Relaxed structures from a DFT study of Al(CH3)2Cl adsorbed on Ru(0001)

They can include metastable forms and reference structures, such as a clean host or a free molecule. Learned potentials proposed many of the starting structures, and made any amorphous part.

A slab (AlC2ClH6Ru64), relaxed in rev-vdW-DF2 with the first 32 atoms held:
74
Lattice="10.8425 0 0 -5.4212 9.3898 0 0 0 25" pbc="T T F"
Ru 0 1.565 6
Ru 2.711 1.565 6
Ru 5.421 1.565 6
Ru 8.132 1.565 6
Ru -1.355 3.912 6
Ru 1.355 3.912 6
Ru 4.066 3.912 6
Ru 6.777 3.912 6
Ru -2.711 6.26 6
Ru 0 6.26 6
Ru 2.711 6.26 6
Ru 5.421 6.26 6
Ru -4.066 8.607 6
Ru -1.355 8.607 6
Ru 1.355 8.607 6
Ru 4.066 8.607 6
Ru 1.355 0.783 8.138
Ru 4.066 0.783 8.138
Ru 6.777 0.783 8.138
Ru 9.487 0.783 8.138
Ru 0 3.13 8.138
Ru 2.711 3.13 8.138
Ru 5.421 3.13 8.138
Ru 8.132 3.13 8.138
Ru -1.355 5.477 8.138
Ru 1.355 5.477 8.138
Ru 4.066 5.477 8.138
Ru 6.777 5.477 8.138
Ru -2.711 7.825 8.138
Ru 0 7.825 8.138
Ru 2.711 7.825 8.138
Ru 5.421 7.825 8.138
Ru 5.424 1.569 10.242
Ru 1.364 8.598 10.25
Ru 0.003 1.567 10.274
Ru 2.714 1.559 10.276
Ru 8.129 1.561 10.273
Ru -1.349 3.901 10.254
Ru 1.363 3.911 10.275
Ru 4.072 3.912 10.272
Ru 6.783 3.898 10.268
Ru 2.717 6.25 10.277
Ru -2.703 6.262 10.264
Ru 0.009 6.261 10.272
Ru 5.425 6.265 10.282
Ru -4.057 8.604 10.266
Ru -1.348 8.602 10.263
Ru 4.072 8.603 10.276
Ru 6.73 0.749 12.326
Ru 1.387 0.786 12.324
Ru 4.079 0.781 12.332
Ru 0.061 3.13 12.322
Ru 2.72 3.127 12.331
Ru 5.417 3.124 12.335
Ru 1.369 5.481 12.33
Ru 4.07 5.474 12.334
Ru 6.742 5.495 12.314
Ru -2.714 7.844 12.328
Ru 0.014 7.846 12.33
Ru 2.698 7.806 12.328
Ru 5.434 7.808 12.327
Ru 9.513 0.773 12.375
Ru 8.15 3.212 12.426
Ru -1.349 5.458 12.353
H -1.523 5.287 14.232
C -2.124 4.28 14.251
Al 7.645 1.629 14.463
Cl 9.746 0.729 14.846
H 7.837 4.589 14.838
H -1.456 3.683 14.896
H 6.007 2.685 16.124
C 6.895 2.042 16.224
H 6.582 1.111 16.723
H 7.627 2.544 16.875

A slab (AlC2ClH6Ru64), relaxed in rev-vdW-DF2 with the first 32 atoms held:
74
Lattice="10.8425 0 0 -5.4212 9.3898 0 0 0 25" pbc="T T F"
Ru 0 1.565 6
Ru 2.711 1.565 6
Ru 5.421 1.565 6
Ru 8.132 1.565 6
Ru -1.355 3.912 6
Ru 1.355 3.912 6
Ru 4.066 3.912 6
Ru 6.777 3.912 6
Ru -2.711 6.26 6
Ru 0 6.26 6
Ru 2.711 6.26 6
Ru 5.421 6.26 6
Ru -4.066 8.607 6
Ru -1.355 8.607 6
Ru 1.355 8.607 6
Ru 4.066 8.607 6
Ru 1.355 0.783 8.138
Ru 4.066 0.783 8.138
Ru 6.777 0.783 8.138
Ru 9.487 0.783 8.138
Ru 0 3.13 8.138
Ru 2.711 3.13 8.138
Ru 5.421 3.13 8.138
Ru 8.132 3.13 8.138
Ru -1.355 5.477 8.138
Ru 1.355 5.477 8.138
Ru 4.066 5.477 8.138
Ru 6.777 5.477 8.138
Ru -2.711 7.825 8.138
Ru 0 7.825 8.138
Ru 2.711 7.825 8.138
Ru 5.421 7.825 8.138
Ru 0.009 1.555 10.25
Ru -1.353 3.917 10.241
Ru 2.716 1.561 10.276
Ru 5.43 1.561 10.266
Ru 8.139 1.559 10.263
Ru 1.352 3.909 10.273
Ru 4.069 3.914 10.275
Ru 6.78 3.906 10.276
Ru 0.006 6.246 10.268
Ru 2.717 6.249 10.253
Ru -2.705 6.26 10.272
Ru 5.429 6.258 10.275
Ru -4.06 8.597 10.277
Ru -1.351 8.612 10.282
Ru 1.363 8.609 10.264
Ru 4.075 8.608 10.271
Ru 1.343 0.763 12.328
Ru 4.078 0.766 12.327
Ru 6.773 0.802 12.328
Ru 9.501 0.804 12.331
Ru -0.047 3.097 12.325
Ru 5.452 3.133 12.324
Ru 8.144 3.129 12.332
Ru -1.36 5.471 12.335
Ru 4.127 5.477 12.322
Ru 6.786 5.474 12.331
Ru -2.707 7.822 12.334
Ru -0.034 7.842 12.314
Ru 5.434 7.828 12.33
Ru 2.735 3.121 12.375
Ru 1.373 5.559 12.425
Ru 2.717 7.805 12.353
C 1.937 6.632 14.25
H 2.541 7.636 14.232
Al 0.856 3.983 14.464
Cl 2.952 3.076 14.849
H 1.054 6.942 14.833
H 2.601 6.033 14.898
H -0.762 5.071 16.128
C 0.107 4.402 16.225
H -0.234 3.476 16.713
H 0.85 4.877 16.884

A slab (AlC2ClH6Ru64), relaxed in rev-vdW-DF2 with the first 32 atoms held:
74
Lattice="10.8425 0 0 -5.4212 9.3898 0 0 0 25" pbc="T T F"
Ru 0 1.565 6
Ru 2.711 1.565 6
Ru 5.421 1.565 6
Ru 8.132 1.565 6
Ru -1.355 3.912 6
Ru 1.355 3.912 6
Ru 4.066 3.912 6
Ru 6.777 3.912 6
Ru -2.711 6.26 6
Ru 0 6.26 6
Ru 2.711 6.26 6
Ru 5.421 6.26 6
Ru -4.066 8.607 6
Ru -1.355 8.607 6
Ru 1.355 8.607 6
Ru 4.066 8.607 6
Ru 1.355 0.783 8.138
Ru 4.066 0.783 8.138
Ru 6.777 0.783 8.138
Ru 9.487 0.783 8.138
Ru 0 3.13 8.138
Ru 2.711 3.13 8.138
Ru 5.421 3.13 8.138
Ru 8.132 3.13 8.138
Ru -1.355 5.477 8.138
Ru 1.355 5.477 8.138
Ru 4.066 5.477 8.138
Ru 6.777 5.477 8.138
Ru -2.711 7.825 8.138
Ru 0 7.825 8.138
Ru 2.711 7.825 8.138
Ru 5.421 7.825 8.138
Ru 0.006 1.556 10.277
Ru 2.721 1.566 10.268
Ru 5.423 1.564 10.323
Ru 8.134 1.568 10.267
Ru -1.351 3.907 10.27
Ru 1.367 3.906 10.273
Ru 4.07 3.903 10.268
Ru 6.787 3.903 10.266
Ru -2.708 6.258 10.273
Ru 0.008 6.259 10.27
Ru 2.721 6.259 10.277
Ru 5.428 6.254 10.255
Ru -4.058 8.604 10.255
Ru -1.341 8.603 10.266
Ru 1.354 8.604 10.267
Ru 4.072 8.604 10.258
Ru 1.334 0.787 12.316
Ru 9.517 0.79 12.318
Ru 0.005 3.121 12.327
Ru 2.685 3.145 12.327
Ru 8.174 3.153 12.324
Ru -1.357 5.478 12.327
Ru 1.366 5.478 12.327
Ru 4.051 5.494 12.316
Ru 6.802 5.501 12.315
Ru -2.718 7.791 12.315
Ru 0.001 7.777 12.324
Ru 2.719 7.796 12.318
Ru 5.425 7.822 12.325
Ru 3.997 0.735 12.413
Ru 6.856 0.737 12.384
Ru 5.428 3.214 12.413
H 2.953 0.041 14.36
Al 5.346 1.608 14.365
H 5.509 4.462 14.36
Cl 7.235 0.518 14.892
C 3.755 0.533 14.955
C 5.478 3.522 14.957
H 3.212 1.246 15.598
H 6.401 3.543 15.558
H 4.586 3.639 15.596
H -1.221 9.111 15.551

A slab (AlC2ClH6Ru64), relaxed in rev-vdW-DF2 with the first 32 atoms held:
74
Lattice="10.8425 0 0 -5.4212 9.3898 0 0 0 25" pbc="T T F"
Ru 0 1.565 6
Ru 2.711 1.565 6
Ru 5.421 1.565 6
Ru 8.132 1.565 6
Ru -1.355 3.912 6
Ru 1.355 3.912 6
Ru 4.066 3.912 6
Ru 6.777 3.912 6
Ru -2.711 6.26 6
Ru 0 6.26 6
Ru 2.711 6.26 6
Ru 5.421 6.26 6
Ru -4.066 8.607 6
Ru -1.355 8.607 6
Ru 1.355 8.607 6
Ru 4.066 8.607 6
Ru 1.355 0.783 8.138
Ru 4.066 0.783 8.138
Ru 6.777 0.783 8.138
Ru 9.487 0.783 8.138
Ru 0 3.13 8.138
Ru 2.711 3.13 8.138
Ru 5.421 3.13 8.138
Ru 8.132 3.13 8.138
Ru -1.355 5.477 8.138
Ru 1.355 5.477 8.138
Ru 4.066 5.477 8.138
Ru 6.777 5.477 8.138
Ru -2.711 7.825 8.138
Ru 0 7.825 8.138
Ru 2.711 7.825 8.138
Ru 5.421 7.825 8.138
Ru -4.063 8.608 10.249
Ru -1.338 8.606 10.236
Ru 0.008 1.554 10.273
Ru 2.713 1.561 10.273
Ru 5.433 1.567 10.281
Ru 8.14 1.563 10.281
Ru -1.352 3.908 10.267
Ru 1.364 3.908 10.269
Ru 4.069 3.901 10.275
Ru 6.78 3.906 10.272
Ru 2.71 6.25 10.264
Ru -2.711 6.254 10.26
Ru 0.007 6.254 10.274
Ru 5.435 6.26 10.278
Ru 1.357 8.61 10.265
Ru 4.076 8.607 10.258
Ru 1.347 0.774 12.343
Ru 4.071 0.775 12.33
Ru 6.769 0.787 12.329
Ru 9.507 0.82 12.336
Ru -0.002 3.127 12.332
Ru 2.701 3.107 12.332
Ru 5.412 3.095 12.331
Ru 8.141 3.097 12.326
Ru 1.32 5.446 12.325
Ru -1.328 5.486 12.327
Ru 4.051 5.472 12.339
Ru -2.674 7.845 12.307
Ru -0.021 7.821 12.322
Ru 2.713 7.833 12.339
Ru 6.802 5.45 12.378
Ru 5.354 7.808 12.415
C 4.046 7.116 14.053
H 2.98 7.533 14.248
H 3.956 6.003 14.31
Al -3.747 7.563 14.489
Cl 6.905 5.284 14.866
H 4.561 7.519 14.944
H 1.313 0.111 16.129
C -3.901 8.426 16.242
H -2.949 8.322 16.787
H 6.154 7.975 16.865

A slab (AlC2ClH6Ru64), relaxed in rev-vdW-DF2 with the first 32 atoms held:
74
Lattice="10.8425 0 0 -5.4212 9.3898 0 0 0 25" pbc="T T F"
Ru 0 1.565 6
Ru 2.711 1.565 6
Ru 5.421 1.565 6
Ru 8.132 1.565 6
Ru -1.355 3.912 6
Ru 1.355 3.912 6
Ru 4.066 3.912 6
Ru 6.777 3.912 6
Ru -2.711 6.26 6
Ru 0 6.26 6
Ru 2.711 6.26 6
Ru 5.421 6.26 6
Ru -4.066 8.607 6
Ru -1.355 8.607 6
Ru 1.355 8.607 6
Ru 4.066 8.607 6
Ru 1.355 0.783 8.138
Ru 4.066 0.783 8.138
Ru 6.777 0.783 8.138
Ru 9.487 0.783 8.138
Ru 0 3.13 8.138
Ru 2.711 3.13 8.138
Ru 5.421 3.13 8.138
Ru 8.132 3.13 8.138
Ru -1.355 5.477 8.138
Ru 1.355 5.477 8.138
Ru 4.066 5.477 8.138
Ru 6.777 5.477 8.138
Ru -2.711 7.825 8.138
Ru 0 7.825 8.138
Ru 2.711 7.825 8.138
Ru 5.421 7.825 8.138
Ru 4.065 3.902 10.242
Ru 5.433 6.262 10.248
Ru 0.001 1.555 10.282
Ru 2.715 1.558 10.27
Ru 5.432 1.559 10.275
Ru 8.138 1.563 10.267
Ru -1.356 3.908 10.263
Ru 1.371 3.913 10.268
Ru 6.786 3.91 10.264
Ru -2.708 6.257 10.272
Ru 0.013 6.257 10.253
Ru 2.72 6.251 10.273
Ru -4.055 8.605 10.276
Ru -1.351 8.603 10.276
Ru 1.362 8.599 10.274
Ru 4.072 8.603 10.274
Ru 1.359 0.78 12.334
Ru 4.069 0.787 12.33
Ru 6.759 0.802 12.323
Ru 9.504 0.796 12.326
Ru 0.001 3.084 12.313
Ru 2.722 3.121 12.333
Ru 5.42 3.14 12.33
Ru 8.118 3.114 12.329
Ru 4.122 5.448 12.323
Ru 6.754 5.472 12.329
Ru -2.716 7.826 12.329
Ru 5.445 7.818 12.327
Ru -0.021 7.874 12.322
Ru 1.281 5.442 12.426
Ru -1.338 5.488 12.353
Ru 2.709 7.846 12.379
H -1.105 5.422 14.231
C 0.067 5.397 14.248
Al 2.9 5.794 14.461
H 0.236 4.477 14.833
H 0.254 6.271 14.897
Cl 2.63 8.063 14.85
H 2.784 3.845 16.116
C 2.918 4.933 16.219
H 3.888 5.107 16.711
H 2.129 5.327 16.878
